Relaxed point defects in CuInMo2O8 (C2/c)

Each is one defect in a periodic cell, named by the atoms that it adds and removes. Nearby atoms may have rearranged, and its site needn't be the most stable one. Unless it was free, the lattice is the bulk crystal's, which may come from another functional.

Cu in place of one In atom (Cu9In7Mo16O64, charge -2), loosely relaxed in r2SCAN:
96
Lattice="-0.2101 0 9.8771 9.4478 0 4.9678 0 11.6128 0" pbc="T T T"
Cu -0.025 1.843 1.231
Mo 2.261 10.536 1.244
O 3.606 3.598 2
O 3.496 9.449 1.967
O 3.344 0.602 2.203
O 3.384 6.399 2.151
O 1.366 5.181 2.772
O 1.27 11.014 2.759
O 1.058 2.189 2.937
O 1.138 7.933 2.888
Mo 2.327 6.89 3.634
Mo 2.211 1.052 3.708
In -0.068 3.991 3.737
Cu 4.698 3.998 3.716
In 4.696 9.74 3.716
Mo 7.063 6.888 3.796
O 3.436 2.143 4.439
O 3.52 7.988 4.442
O 8.338 2.187 4.495
O 8.255 7.929 4.54
O 3.371 5.196 4.685
O 8.031 5.18 4.659
O 3.293 11.02 4.664
O 8.125 11.015 4.672
O 1.222 0.598 5.222
O 6.052 0.599 5.229
O 1.259 6.403 5.175
O 6.008 6.397 5.279
O 5.793 3.6 5.432
O 1.011 9.421 5.375
O 1.134 3.694 5.48
O 5.901 9.449 5.461
Cu -0.13 1.826 6.169
In 4.642 1.828 6.188
Mo 2.406 4.785 6.18
Mo 6.926 4.757 6.207
Cu 4.594 7.583 6.183
Cu 9.418 7.583 6.195
Mo 2.155 10.546 6.175
Mo 7.134 10.534 6.187
O 8.177 3.686 6.939
O 3.391 9.46 6.89
O 3.508 3.604 6.971
O 8.262 9.453 6.971
O 3.237 0.584 7.134
O 8.07 0.609 7.149
O 3.241 6.399 7.125
O 8.03 6.424 7.159
O 1.211 5.245 7.701
O 5.932 5.202 7.703
O 1.166 11.001 7.682
O 5.996 11.014 7.713
O 5.849 2.137 7.938
O 0.957 2.177 7.871
O 1.05 8.005 7.9
O 5.746 7.983 7.885
Mo 6.968 6.878 8.614
Cu 9.368 9.741 8.63
Mo 2.109 1.046 8.655
Mo 7.079 1.044 8.654
Cu 4.593 4.009 8.653
Mo 2.214 6.877 8.694
Cu -0.184 9.744 8.678
In 4.591 9.742 8.655
O 3.337 2.138 9.372
O 8.229 2.175 9.437
O 3.437 7.981 9.422
O 8.133 8.003 9.41
O 3.255 5.202 9.606
O 7.976 5.244 9.607
O 3.189 11.016 9.595
O 8.02 11 9.625
O 1.154 6.423 10.148
O 1.116 0.611 10.159
O 5.949 0.583 10.174
O 5.941 6.399 10.181
O 5.679 3.606 10.337
O 0.924 9.458 10.332
O 1.01 3.686 10.369
O 5.796 9.461 10.417
In 4.548 1.829 11.121
Mo 2.262 4.755 11.102
Mo 6.783 4.785 11.127
Cu 4.591 7.585 11.122
In 9.315 7.62 11.139
Mo 7.029 10.547 11.133
O 8.053 3.692 11.827
O 8.174 9.421 11.933
O 7.964 0.599 12.084
O 7.922 6.403 12.131
O 5.816 5.197 12.623
O 5.891 11.018 12.644
O 5.747 2.143 12.872
O 5.661 7.987 12.865
Mo 6.976 1.051 13.599
In 9.255 3.99 13.571

Mo in place of one O atom (Cu8In8Mo17O63, charge +2), loosely relaxed in r2SCAN:
96
Lattice="-0.2101 0 9.8771 9.4478 0 4.9678 0 11.6128 0" pbc="T T T"
In -0.027 7.612 1.232
Mo 2.194 10.609 1.278
Mo 2.077 2.365 1.572
O 3.431 9.595 2.013
O 3.312 0.798 2.123
O 3.581 3.533 2.134
O 3.454 6.434 2.231
O 1.284 5.358 2.709
O 1.237 11.145 2.785
O 1.21 8.031 2.964
In 0.083 3.787 3.6
Cu 4.721 4.05 3.708
Mo 6.992 6.829 3.714
Mo 2.416 6.924 3.709
Cu -0.067 9.762 3.677
In 4.698 9.763 3.724
Mo 2.246 1.062 3.866
O 8.283 2.193 4.386
O 8.23 7.92 4.43
O 3.455 2.159 4.506
O 3.563 8.041 4.511
O 3.361 5.209 4.645
O 8.068 5.222 4.698
O 3.232 11.035 4.654
O 8.083 10.969 4.679
O 6.035 0.543 5.238
O 1.348 6.429 5.224
O 5.992 6.392 5.206
O 1.159 0.644 5.33
O 5.796 3.64 5.394
O 0.996 9.436 5.42
O 1.174 3.663 5.489
O 5.861 9.379 5.466
Cu 9.031 1.839 6.173
In 4.751 1.901 6.196
Mo 2.401 4.76 6.169
Mo 6.952 4.751 6.202
In -0.108 7.582 6.195
Cu 4.703 7.638 6.191
Mo 7.084 10.472 6.183
Mo 2.088 10.58 6.2
O 8.122 3.567 6.885
O 3.54 3.644 7.001
O 8.255 9.375 6.963
O 3.354 9.576 6.951
O 8.008 6.372 7.123
O 3.353 6.455 7.135
O 8.046 0.501 7.152
O 3.273 0.705 7.161
O 5.968 5.193 7.709
O 1.267 5.273 7.665
O 5.976 10.962 7.688
O 1.142 11.066 7.756
O 0.95 2.193 7.891
O 1.125 8.014 7.914
O 5.763 7.982 7.919
O 5.848 2.098 7.994
Mo 2.135 1.066 8.557
Mo 2.345 6.909 8.613
Mo 7.083 0.969 8.652
Cu 4.597 4.023 8.692
Mo 6.922 6.848 8.657
In 4.562 9.795 8.719
O 8.238 2.086 9.417
O 8.167 7.902 9.392
O 3.474 8.013 9.473
O 3.207 2.191 9.567
O 8.041 5.111 9.577
O 3.245 5.2 9.62
O 8.009 10.92 9.615
O 3.063 11.084 9.613
O 5.92 0.437 10.12
O 1.19 6.435 10.123
O 5.963 6.352 10.163
O 1.066 0.851 10.344
O 5.708 3.596 10.326
O 0.863 3.73 10.334
O 5.778 9.378 10.428
O 0.854 9.49 10.373
In 4.767 1.81 11.088
Mo 6.919 4.713 11.074
Mo 2.207 4.894 11.111
Cu 4.616 7.571 11.117
Mo 7.028 10.465 11.126
Cu 9.25 1.845 11.165
O 8.106 3.559 11.806
O 8.184 9.365 11.924
O 7.922 0.543 12.062
O 7.973 6.311 12.092
O 5.917 5.171 12.606
O 5.866 10.989 12.617
O 5.642 7.965 12.807
O 5.723 2.12 12.909
In 9.239 4.068 13.522
Mo 6.953 1 13.579
Cu 9.246 9.778 13.619

Mo in place of one O atom (Cu8In8Mo17O63, charge +4), loosely relaxed in r2SCAN:
96
Lattice="-0.2101 0 9.8771 9.4478 0 4.9678 0 11.6128 0" pbc="T T T"
Mo 2.274 10.517 1.245
In -0.012 7.525 1.287
O 3.544 9.481 1.943
O 3.587 3.653 2.044
O 3.269 0.628 2.102
O 3.392 6.419 2.191
O 1.317 5.275 2.706
O 1.238 11.02 2.668
O 1.02 2.203 2.878
O 1.202 8.003 2.985
Mo 2.178 1.088 3.648
Mo 6.859 1.003 3.729
Cu 4.682 4.068 3.73
Mo 2.42 6.881 3.688
Cu -0.031 9.743 3.711
In 4.716 9.677 3.725
Mo 7.007 6.845 3.756
O 3.414 2.114 4.402
O 8.398 2.015 4.491
O 8.237 7.923 4.506
O 3.578 7.976 4.528
O 3.257 10.957 4.573
O 3.34 5.208 4.661
O 8.066 5.2 4.722
O 8.28 11.048 4.819
O 1.214 0.596 5.161
O 1.275 6.372 5.176
O 6.019 0.637 5.3
O 6.01 6.391 5.264
O 1.123 3.65 5.429
O 5.79 3.61 5.397
O 1.01 9.409 5.403
O 5.992 9.548 5.452
Cu -0.018 1.976 6.08
Mo 2.188 10.548 6.069
In 4.592 1.979 6.197
Cu 9.259 2.037 6.242
Mo 6.916 4.749 6.224
Mo 2.343 4.762 6.158
In -0.13 7.56 6.166
Cu 4.649 7.569 6.189
Mo 7.167 10.533 6.347
O 8.149 3.625 6.938
O 3.37 9.512 6.901
O 3.233 0.584 7.011
O 3.47 3.637 7.001
O 8.303 9.37 7.021
O 3.288 6.407 7.13
O 8.029 0.608 7.194
O 8.019 6.335 7.216
O 1.21 5.254 7.641
O 5.941 5.184 7.727
O 1.088 11.002 7.663
O 5.743 7.962 7.847
O 6.037 10.962 7.795
O 0.897 2.105 7.891
O 1.077 7.961 7.898
O 5.798 2.126 7.977
In -0.174 4.043 8.612
Mo 2.303 6.873 8.629
Mo 2.43 0.917 8.677
Mo 7.054 1.107 8.712
Cu 4.584 4.055 8.687
In 9.368 4.086 8.662
Mo 6.884 6.859 8.707
In 4.624 9.65 8.659
Mo -0.002 0.584 8.797
O 8.222 2.23 9.426
O 3.451 7.989 9.442
O 8.095 7.967 9.416
O 3.24 2.258 9.489
O 3.22 5.211 9.594
O 3.291 11.043 9.58
O 8.065 10.996 9.64
O 7.957 5.241 9.677
O 1.172 6.381 10.122
O 5.889 6.412 10.198
O 6.015 0.641 10.273
O 0.935 9.411 10.321
O 5.674 3.631 10.358
O 0.985 3.661 10.378
O 5.818 9.503 10.452
In 4.514 1.902 11.115
Mo 2.229 4.744 11.087
Mo 7.09 10.553 11.096
Mo 6.832 4.733 11.168
Cu 4.548 7.566 11.15
O 8.034 3.603 11.886
O 8.174 9.409 11.923
O 7.926 6.354 12.141
O 8.019 0.57 12.223
O 5.849 5.207 12.666
O 5.903 11.076 12.736
O 5.661 7.983 12.833
O 5.654 2.243 12.902
Cu 9.196 9.521 13.648

Mo in place of one O atom (Cu8In8Mo17O63, charge +1, atomic moments summing to 0.9 μB), loosely relaxed in r2SCAN:
96
Lattice="-0.2101 0 9.8771 9.4478 0 4.9678 0 11.6128 0" pbc="T T T"
Mo 2.199 10.583 1.265
Mo 2.109 2.346 1.511
O 3.454 9.575 2
O 3.321 0.782 2.093
O 3.626 3.57 2.11
O 3.456 6.445 2.24
O 1.279 5.364 2.715
O 1.267 11.101 2.782
O 1.201 8.029 2.969
In 0.143 3.717 3.575
Cu 4.734 4.04 3.717
Mo 6.977 6.821 3.711
Mo 2.415 6.927 3.714
Cu -0.073 9.763 3.678
In 4.685 9.782 3.729
Mo 2.222 1.102 3.798
O 8.299 2.182 4.423
O 8.226 7.905 4.428
O 3.463 2.175 4.472
O 3.56 8.052 4.511
O 3.354 5.223 4.652
O 8.057 5.215 4.702
O 8.088 10.96 4.683
O 3.245 11.068 4.657
O 6.043 0.544 5.25
O 1.344 6.445 5.234
O 5.98 6.396 5.205
O 1.157 0.67 5.302
O 5.785 3.635 5.404
O 0.995 9.453 5.413
O 1.163 3.684 5.503
O 5.859 9.383 5.466
Cu 9.042 1.837 6.225
In 4.704 1.884 6.178
Mo 6.94 4.749 6.208
Mo 2.397 4.772 6.175
In -0.107 7.599 6.199
Cu 4.692 7.644 6.193
In 9.418 7.606 6.199
Mo 7.085 10.473 6.186
Mo 2.09 10.614 6.175
O 8.109 3.592 6.909
O 3.345 9.588 6.933
O 3.536 3.65 7
O 8.255 9.37 6.963
O 7.996 6.381 7.12
O 3.349 6.455 7.142
O 8.051 0.491 7.165
O 3.254 0.697 7.177
O 5.955 5.202 7.716
O 1.261 5.276 7.675
O 5.977 10.955 7.695
O 1.129 11.071 7.74
O 0.942 2.196 7.901
O 1.123 8.01 7.92
O 5.76 7.986 7.918
O 5.836 2.09 7.968
Mo 2.101 1.048 8.588
Mo 2.339 6.901 8.627
Mo 7.067 0.975 8.651
Cu 4.591 4.024 8.695
Mo 6.917 6.847 8.657
In 4.552 9.787 8.702
O 8.215 2.089 9.425
O 8.162 7.901 9.394
O 3.477 8.009 9.473
O 3.213 2.184 9.578
O 8.053 5.106 9.576
O 3.24 5.209 9.623
O 8.007 10.923 9.619
O 3.079 11.056 9.602
O 5.921 0.455 10.133
O 1.185 6.431 10.129
O 5.961 6.357 10.165
O 1.042 0.746 10.302
O 5.731 3.604 10.315
O 0.87 3.731 10.337
O 5.779 9.39 10.421
O 0.862 9.455 10.36
In 4.774 1.843 11.099
Mo 6.945 4.72 11.065
Mo 2.22 4.885 11.137
Cu 4.619 7.582 11.119
Mo 7.024 10.474 11.129
Cu 9.254 1.845 11.167
O 8.108 3.555 11.82
O 8.182 9.368 11.925
O 7.928 0.545 12.072
O 7.978 6.314 12.087
O 5.924 5.175 12.607
O 5.871 10.991 12.626
O 5.641 7.974 12.809
O 5.74 2.119 12.919
In 9.24 4.065 13.535
Mo 6.967 1 13.596
Cu 9.25 9.772 13.615

Mo in place of one O atom (Cu8In8Mo17O63, charge +3, atomic moments summing to 0.9 μB), loosely relaxed in r2SCAN:
96
Lattice="-0.2101 0 9.8771 9.4478 0 4.9678 0 11.6128 0" pbc="T T T"
Mo 2.272 10.535 1.236
In -0.008 7.549 1.291
O 3.556 9.502 1.934
O 3.576 3.656 2.046
O 3.28 0.635 2.117
O 3.39 6.419 2.192
O 1.31 5.275 2.712
O 1.242 11.028 2.668
O 1.036 2.207 2.908
O 1.203 8.005 2.99
Mo 6.847 1.047 3.733
Mo 2.191 1.082 3.666
Cu 4.674 4.069 3.732
Mo 7.002 6.841 3.75
Mo 2.421 6.879 3.692
In 4.717 9.696 3.716
Cu -0.028 9.762 3.714
O 3.418 2.121 4.422
O 8.351 2.018 4.467
O 8.24 7.913 4.504
O 3.582 7.979 4.514
O 3.27 10.963 4.585
O 3.338 5.212 4.663
O 8.062 5.182 4.702
O 8.279 11.027 4.829
O 1.22 0.582 5.173
O 1.273 6.377 5.183
O 6.022 0.632 5.317
O 6.009 6.389 5.256
O 5.786 3.604 5.41
O 1.118 3.653 5.43
O 1.023 9.404 5.402
O 5.99 9.538 5.449
Cu -0.02 1.947 6.062
Mo 2.202 10.54 6.091
In 4.587 1.954 6.215
Cu 9.316 1.973 6.231
Mo 6.929 4.737 6.215
Mo 2.336 4.758 6.162
In -0.131 7.58 6.155
Cu 4.649 7.568 6.18
Mo 7.155 10.538 6.341
O 8.157 3.621 6.925
O 3.398 9.486 6.891
O 3.246 0.562 7.04
O 3.469 3.633 6.998
O 8.297 9.378 7.025
O 3.286 6.404 7.133
O 8.044 0.616 7.192
O 8.023 6.34 7.2
O 1.207 5.235 7.654
O 5.948 5.186 7.721
O 1.125 10.956 7.666
O 5.742 7.965 7.846
O 6.041 10.967 7.798
O 0.889 2.065 7.877
O 1.072 7.946 7.897
O 5.802 2.132 7.98
In -0.175 3.993 8.609
Mo 2.302 6.865 8.633
Mo 2.392 0.925 8.707
Mo 7.064 1.112 8.708
Cu 4.582 4.063 8.678
In 9.366 4.068 8.655
Mo 6.885 6.857 8.694
In 4.625 9.657 8.664
Mo -0.006 0.521 8.795
O 8.225 2.242 9.426
O 3.449 7.984 9.441
O 8.097 7.966 9.403
O 3.223 2.271 9.497
O 3.214 5.21 9.598
O 3.306 11.042 9.582
O 8.071 11.018 9.646
O 7.956 5.241 9.663
O 1.167 6.386 10.131
O 5.887 6.422 10.189
O 6.012 0.652 10.268
O 0.933 9.418 10.317
O 5.668 3.642 10.359
O 0.973 3.655 10.387
O 5.831 9.524 10.453
In 4.51 1.904 11.109
Mo 2.217 4.743 11.091
Mo 7.094 10.582 11.107
Mo 6.83 4.745 11.16
Cu 4.542 7.575 11.15
O 8.03 3.622 11.876
O 8.179 9.423 11.921
O 7.918 6.371 12.123
O 7.999 0.614 12.214
O 5.842 5.216 12.661
O 5.907 11.09 12.736
O 5.663 7.99 12.832
O 5.62 2.271 12.906
Cu 9.189 9.494 13.64

Mo in place of one O atom (Cu8In8Mo17O63, charge +5, atomic moments summing to 0.9 μB), loosely relaxed in r2SCAN:
96
Lattice="-0.2101 0 9.8771 9.4478 0 4.9678 0 11.6128 0" pbc="T T T"
In -0.021 7.51 1.306
Mo 2.382 10.514 1.358
O 3.23 0.633 2.041
O 3.574 3.644 2.027
O 3.572 9.385 1.976
O 3.4 6.394 2.202
O 1.298 5.271 2.685
O 1.275 10.984 2.737
O 1.009 2.208 2.884
O 1.223 8 2.957
Mo 2.142 1.092 3.665
Mo 6.85 1.063 3.735
Cu 4.685 4.111 3.697
Mo 2.43 6.87 3.689
Cu -0.067 9.728 3.722
Mo 7.009 6.852 3.767
In 4.77 9.664 3.769
O 3.415 2.091 4.372
O 8.381 1.951 4.498
O 8.248 7.923 4.53
O 3.579 7.963 4.533
O 3.27 10.941 4.546
O 3.321 5.182 4.651
O 8.074 5.222 4.744
O 8.258 11.015 4.828
O 1.214 0.598 5.171
O 1.267 6.349 5.162
O 6.033 0.617 5.31
O 6.006 6.412 5.269
O 1.098 3.616 5.437
O 5.801 3.649 5.372
O 1.029 9.377 5.38
O 5.986 9.52 5.498
Mo 2.202 10.518 6.032
Cu -0.068 1.952 6.079
In 4.655 2.024 6.138
Mo 2.318 4.733 6.149
Mo 6.919 4.772 6.24
Cu 4.642 7.578 6.218
Cu 9.238 2.003 6.259
Mo 7.124 10.537 6.406
O 3.326 0.592 6.943
O 8.148 3.644 6.931
O 3.375 9.491 6.894
O 3.442 3.589 6.982
O 8.3 9.385 7.025
O 3.283 6.384 7.13
O 8.032 0.596 7.21
O 7.997 6.349 7.233
O 1.21 5.209 7.65
O 1.159 11.01 7.599
O 5.93 5.197 7.745
O 5.999 10.96 7.833
O 1.064 7.917 7.879
O 5.715 7.986 7.88
O 0.91 1.965 7.979
O 5.822 2.134 7.954
Mo 2.485 1.065 8.506
Mo 2.309 6.852 8.625
Mo 7.055 1.127 8.724
Cu 4.583 4.062 8.68
In 9.354 4.101 8.666
Mo 6.856 6.881 8.719
Cu -0.179 9.387 8.655
In 4.543 9.683 8.68
Mo -0.081 0.344 8.767
O 3.403 2.287 9.377
O 8.212 2.266 9.409
O 3.418 8.01 9.449
O 8.08 7.998 9.415
O 3.212 5.215 9.591
O 3.105 11.153 9.575
O 7.969 5.272 9.699
O 8.053 11.016 9.656
O 1.165 6.382 10.126
O 5.888 6.419 10.215
O 6.018 0.665 10.299
O 0.942 9.647 10.277
O 1.004 3.613 10.356
O 5.701 3.643 10.372
O 5.782 9.541 10.443
In 4.516 1.929 11.121
Mo 2.209 4.737 11.084
In 9.306 7.535 11.103
Mo 7.069 10.56 11.099
Mo 6.857 4.739 11.179
Cu 4.544 7.543 11.151
O 8.061 3.604 11.902
O 8.178 9.441 11.933
O 8.069 0.641 12.214
O 7.934 6.363 12.156
O 5.869 5.225 12.675
O 5.928 11.099 12.736
O 5.681 8.001 12.83
O 5.631 2.289 12.911
In 9.251 4.032 13.613

Mo in place of one Cu atom (Cu7In8Mo17O64, charge +5), loosely relaxed in r2SCAN:
96
Lattice="-0.2101 0 9.8771 9.4478 0 4.9678 0 11.6128 0" pbc="T T T"
Mo -0.018 1.94 1.23
Mo 2.284 10.502 1.299
O 3.54 3.611 2.041
O 3.505 9.407 1.953
O 3.314 0.572 2.186
O 3.373 6.352 2.155
O 1.294 5.243 2.722
O 1.278 10.983 2.775
O 1.031 2.146 2.86
O 1.203 7.97 2.955
Cu 4.7 4.017 3.718
Mo 2.382 6.865 3.7
Mo 7.007 6.869 3.735
In 4.699 9.745 3.715
Mo 2.267 1.008 3.759
O 3.466 2.127 4.414
O 3.562 7.959 4.485
O 8.192 7.973 4.475
O 8.371 2.149 4.58
O 3.347 5.177 4.646
O 3.267 11.025 4.637
O 8.104 5.242 4.713
O 8.121 10.986 4.654
O 1.235 0.621 5.237
O 6.091 0.577 5.249
O 1.277 6.366 5.174
O 6.023 6.356 5.28
O 1.145 3.615 5.446
O 5.859 3.617 5.393
O 1.009 9.396 5.39
O 5.896 9.412 5.476
Mo 7.111 10.509 6.131
Cu -0.128 1.865 6.172
In 4.725 1.891 6.151
Mo 2.385 4.717 6.152
Mo 6.944 4.787 6.191
Cu 4.653 7.589 6.187
In 9.42 7.582 6.199
Mo 2.119 10.526 6.169
O 8.279 3.549 6.865
O 3.398 9.523 6.909
O 8.289 9.457 6.95
O 8.252 0.821 7.04
O 3.528 3.597 6.959
O 3.273 0.666 7.107
O 3.296 6.399 7.117
O 8.03 6.352 7.203
O 1.243 5.24 7.63
O 5.992 5.149 7.721
O 1.169 11.026 7.683
O 6.126 11.085 7.71
O 0.946 2.161 7.897
O 5.909 2.18 7.924
O 1.077 7.979 7.905
O 5.733 7.987 7.884
Mo 2.187 1.065 8.539
In -0.163 4.078 8.596
Mo 2.297 6.878 8.606
Cu -0.154 9.774 8.646
Cu 4.595 3.974 8.654
In 9.352 4.078 8.717
Mo 6.885 6.881 8.699
In 4.594 9.796 8.651
Cu 9.337 9.774 8.661
Mo 7.003 1.069 8.77
O 3.276 2.172 9.392
O 8.243 2.163 9.415
O 3.449 7.985 9.419
O 8.107 7.98 9.405
O 3.197 5.145 9.59
O 8.021 11.028 9.625
O 3.058 11.079 9.596
O 7.945 5.243 9.681
O 1.154 6.348 10.105
O 5.919 0.669 10.204
O 5.889 6.405 10.192
O 0.937 0.816 10.278
O 5.661 3.603 10.353
O 0.898 9.448 10.358
O 5.787 9.538 10.395
O 0.903 3.547 10.454
Mo 2.252 4.79 11.123
Cu 4.531 7.582 11.108
In 9.314 7.568 11.14
Mo 7.068 10.531 11.134
In 4.469 1.889 11.16
Mo 6.806 4.721 11.161
O 8.043 3.618 11.867
O 8.177 9.397 11.911
O 7.957 0.628 12.071
O 7.905 6.367 12.138
O 5.838 5.182 12.665
O 5.923 11.029 12.673
O 5.623 7.963 12.821
O 5.724 2.131 12.899
Mo 6.925 1.01 13.548

Mo in place of one Cu atom (Cu7In8Mo17O64, charge +3, atomic moments summing to 1.9 μB), loosely relaxed in r2SCAN:
96
Lattice="-0.2101 0 9.8771 9.4478 0 4.9678 0 11.6128 0" pbc="T T T"
Mo -0.024 1.957 1.231
In -0.026 7.596 1.234
Mo 2.255 10.538 1.289
O 3.556 3.612 2.023
O 3.492 9.453 1.971
O 3.364 0.573 2.24
O 3.383 6.357 2.161
O 1.302 5.228 2.724
O 1.269 11.002 2.779
O 1.071 2.132 2.93
O 1.202 7.961 2.963
Cu 4.699 4.003 3.717
Mo 2.4 6.864 3.7
Mo 6.998 6.865 3.732
In 4.698 9.78 3.717
Mo 2.275 1.023 3.778
O 8.327 2.127 4.505
O 3.459 2.163 4.452
O 3.566 7.968 4.484
O 8.194 7.961 4.472
O 3.348 5.182 4.648
O 8.099 5.226 4.708
O 3.265 11.022 4.664
O 8.13 10.999 4.655
O 6.036 0.574 5.192
O 1.28 6.371 5.182
O 1.244 0.612 5.27
O 6.016 6.354 5.272
O 5.844 3.612 5.41
O 1.008 9.401 5.401
O 1.138 3.627 5.461
O 5.905 9.457 5.464
Mo 7.144 10.539 6.143
Cu -0.13 1.841 6.171
In 4.697 1.852 6.175
Mo 2.379 4.728 6.159
Mo 6.942 4.776 6.194
In -0.131 7.584 6.17
Cu 4.659 7.605 6.187
Mo 2.115 10.535 6.196
O 8.27 3.559 6.881
O 3.395 9.513 6.923
O 8.141 0.738 7.024
O 3.522 3.604 6.957
O 8.285 9.434 6.955
O 3.298 6.404 7.122
O 3.256 0.637 7.152
O 8.029 6.354 7.191
O 1.238 5.236 7.643
O 5.983 5.162 7.721
O 1.158 11.021 7.706
O 6.082 11.078 7.698
O 0.945 2.171 7.91
O 5.885 2.196 7.924
O 1.074 7.971 7.911
O 5.735 7.99 7.883
Mo 2.157 1.07 8.603
In -0.174 4.049 8.59
Mo 2.303 6.878 8.618
Cu -0.171 9.775 8.648
Mo 7.028 1.072 8.706
Cu 4.594 3.974 8.654
In 9.363 4.051 8.718
Mo 6.881 6.877 8.691
In 4.594 9.816 8.654
Cu 9.356 9.78 8.657
O 3.299 2.19 9.388
O 8.241 2.17 9.4
O 3.448 7.99 9.425
O 8.111 7.969 9.399
O 3.206 5.16 9.589
O 8.031 11.021 9.604
O 3.105 11.075 9.613
O 7.952 5.237 9.667
O 1.158 6.355 10.119
O 5.931 0.638 10.158
O 5.886 6.404 10.187
O 1.046 0.735 10.287
O 0.92 3.559 10.429
O 5.668 3.607 10.352
O 0.902 9.435 10.356
O 5.793 9.517 10.386
In 4.492 1.853 11.134
Mo 2.249 4.777 11.116
Cu 4.531 7.604 11.116
Mo 7.073 10.537 11.112
Mo 6.809 4.729 11.151
O 8.051 3.628 11.847
O 8.179 9.399 11.904
O 7.943 0.613 12.038
O 7.904 6.374 12.127
O 5.924 11.024 12.649
O 5.84 5.183 12.663
O 5.622 7.969 12.827
O 5.729 2.168 12.857
Mo 6.91 1.025 13.531

Mo in place of one Cu atom (Cu7In8Mo17O64, charge +1, atomic moments summing to 1.9 μB), loosely relaxed in r2SCAN:
96
Lattice="-0.2101 0 9.8771 9.4478 0 4.9678 0 11.6128 0" pbc="T T T"
Mo -0.024 2.014 1.232
In -0.023 7.592 1.234
Mo 2.243 10.545 1.281
O 3.613 3.62 2.003
O 3.489 9.462 1.977
O 3.396 6.38 2.177
O 3.374 0.561 2.263
O 1.31 5.219 2.726
O 1.26 10.993 2.775
O 1.087 2.116 2.914
O 1.187 7.953 2.97
Cu 4.701 3.974 3.72
Mo 2.415 6.864 3.696
Mo 6.983 6.867 3.734
In 4.695 9.803 3.716
Mo 2.282 1.023 3.787
O 8.314 2.115 4.516
O 3.457 2.166 4.476
O 3.564 7.986 4.481
O 8.201 7.956 4.473
O 3.351 5.193 4.646
O 8.091 5.22 4.711
O 3.262 11.024 4.672
O 8.133 10.986 4.657
O 6.021 0.561 5.175
O 1.278 6.375 5.185
O 1.235 0.602 5.281
O 6.004 6.373 5.262
O 5.805 3.616 5.428
O 1.009 9.397 5.405
O 1.135 3.631 5.451
O 5.902 9.461 5.457
Mo 7.152 10.54 6.149
In 4.696 1.825 6.206
Mo 2.374 4.738 6.156
Mo 6.928 4.78 6.201
In -0.128 7.586 6.169
Cu 4.655 7.636 6.185
Mo 2.108 10.543 6.209
O 8.207 3.567 6.892
O 3.395 9.506 6.922
O 8.095 0.685 7.044
O 3.515 3.618 6.952
O 8.28 9.415 6.957
O 3.299 6.418 7.114
O 3.244 0.613 7.16
O 8.029 6.36 7.194
O 1.234 5.24 7.638
O 5.971 5.192 7.74
O 1.14 11 7.709
O 6.055 11.062 7.686
O 0.92 2.182 7.925
O 1.07 7.961 7.913
O 5.734 8 7.884
O 5.862 2.18 7.954
Mo 2.127 1.067 8.635
In -0.168 4.048 8.6
Mo 2.318 6.875 8.624
Cu -0.182 9.746 8.648
Mo 7.068 1.063 8.673
Cu 4.592 3.974 8.651
In 9.359 4.054 8.709
Mo 6.869 6.876 8.69
In 4.591 9.831 8.654
Cu 9.366 9.756 8.652
O 3.324 2.191 9.356
O 8.268 2.18 9.385
O 3.45 8.008 9.423
O 8.112 7.964 9.399
O 3.226 5.202 9.568
O 8.044 11.003 9.596
O 3.131 11.065 9.624
O 7.957 5.243 9.67
O 5.951 0.615 10.148
O 1.16 6.366 10.118
O 5.888 6.421 10.198
O 1.09 0.682 10.265
O 0.98 3.562 10.418
O 5.675 3.625 10.352
O 0.904 9.418 10.353
O 5.79 9.505 10.383
In 4.495 1.827 11.104
Cu 9.315 1.847 11.14
Mo 2.262 4.774 11.106
Cu 4.531 7.64 11.118
Mo 7.073 10.543 11.1
Mo 6.811 4.741 11.156
O 8.053 3.633 11.854
O 8.174 9.394 11.899
O 7.955 0.597 12.028
O 7.909 6.38 12.128
O 5.919 11.025 12.636
O 5.838 5.197 12.671
O 5.736 2.169 12.836
O 5.626 7.989 12.827
Mo 6.909 1.019 13.523
